Relaxed structures: Pnma NiSi(011) on P63/mmc NiSb(10-10)

3 cells of NiSi(011) on 5 of NiSb(10-10), with [100] along [0001]; the film is strained by +0.6% and −0.1% in the plane and +0.1% along its normal. The learned potential PET-MAD placed the film on the substrate, for up to three pairs of terminations. DFT then relaxed up to 6 Å on each side of the interface, with the rest of the substrate held and the rest of the film rigid, and the same atoms of each slab alone.

The strained slab of Pnma NiSi(011) alone (60 Ni and 60 Si atoms), relaxed in r2SCAN+rVV10:
120
Lattice="0 5.1015 0 -19.5741 0 0 0 0 25.92" pbc="T T F"
Si -14.734 0.881 6.426
Si -8.209 0.881 6.426
Si -1.685 0.881 6.426
Si -17.997 1.677 6.426
Si -11.472 1.677 6.426
Si -4.948 1.677 6.426
Ni -16.686 0.008 7.215
Ni -10.161 0.008 7.215
Ni -3.637 0.008 7.215
Ni -13.424 2.551 7.216
Ni -6.899 2.551 7.216
Ni -0.374 2.551 7.216
Ni -19.311 0.07 7.447
Ni -12.786 0.07 7.447
Ni -6.261 0.07 7.447
Ni -16.049 2.488 7.445
Ni -9.524 2.488 7.445
Ni -2.999 2.489 7.445
Si -17.991 3.479 8.13
Si -11.467 3.479 8.13
Si -4.942 3.479 8.13
Si -14.729 4.18 8.129
Si -8.205 4.181 8.129
Si -1.68 4.181 8.129
Si -16.212 0.949 9.182
Si -9.687 0.949 9.182
Si -3.162 0.949 9.182
Si -19.474 1.61 9.182
Si -12.949 1.61 9.182
Si -6.424 1.61 9.183
Ni -14.886 2.601 9.941
Ni -8.361 2.601 9.941
Ni -1.837 2.601 9.941
Ni -18.148 5.059 9.941
Ni -11.624 5.059 9.941
Ni -5.099 5.059 9.941
Ni -14.318 0.034 10.265
Ni -7.793 0.034 10.265
Ni -1.268 0.034 10.265
Ni -17.58 2.525 10.266
Ni -11.056 2.525 10.266
Ni -4.531 2.525 10.266
Si -19.52 3.475 11.044
Si -12.995 3.475 11.044
Si -6.471 3.476 11.044
Si -16.258 4.185 11.044
Si -9.733 4.185 11.044
Si -3.208 4.185 11.044
Si -17.874 0.92 12.013
Si -11.349 0.92 12.013
Si -4.825 0.92 12.013
Si -14.61 1.639 12.012
Si -8.085 1.639 12.012
Si -1.561 1.639 12.012
Ni -16.559 2.591 12.786
Ni -10.034 2.591 12.786
Ni -3.509 2.591 12.786
Ni -13.302 5.065 12.789
Ni -6.777 5.065 12.789
Ni -0.253 5.065 12.789
Ni -15.986 0.047 13.135
Ni -9.461 0.047 13.135
Ni -2.936 0.047 13.135
Ni -19.252 2.518 13.139
Ni -12.727 2.518 13.139
Ni -6.203 2.518 13.139
Si -14.678 3.473 13.912
Si -8.153 3.473 13.912
Si -1.629 3.473 13.912
Si -17.937 4.191 13.91
Si -11.412 4.191 13.91
Si -4.887 4.191 13.91
Si -19.545 0.93 14.856
Si -13.021 0.93 14.856
Si -6.496 0.93 14.856
Si -16.285 1.632 14.856
Si -9.76 1.632 14.856
Si -3.236 1.632 14.856
Ni -18.219 2.582 15.638
Ni -11.694 2.582 15.638
Ni -5.17 2.582 15.638
Ni -14.957 5.083 15.636
Ni -8.433 5.083 15.636
Ni -1.908 5.083 15.636
Ni -17.652 0.057 15.966
Ni -11.128 0.057 15.966
Ni -4.603 0.057 15.966
Ni -14.391 2.504 15.966
Ni -7.867 2.504 15.966
Ni -1.342 2.504 15.966
Si -16.329 3.494 16.691
Si -9.804 3.494 16.691
Si -3.279 3.494 16.691
Si -13.069 4.17 16.689
Si -6.544 4.17 16.689
Si -0.019 4.17 16.689
Si -14.536 0.94 17.761
Si -8.012 0.94 17.761
Si -1.487 0.94 17.761
Si -17.799 1.623 17.761
Si -11.274 1.623 17.761
Si -4.749 1.623 17.761
Ni -13.215 2.627 18.434
Ni -6.69 2.627 18.434
Ni -0.166 2.627 18.434
Ni -16.478 5.039 18.436
Ni -9.953 5.039 18.436
Ni -3.428 5.039 18.436
Ni -19.107 0.006 18.669
Ni -12.583 0.006 18.669
Ni -6.058 0.006 18.669
Ni -15.846 2.556 18.673
Ni -9.322 2.556 18.673
Ni -2.797 2.556 18.673
Si -17.805 3.432 19.397
Si -11.28 3.432 19.397
Si -4.755 3.432 19.397
Si -14.542 4.233 19.394
Si -8.018 4.233 19.394
Si -1.493 4.233 19.394
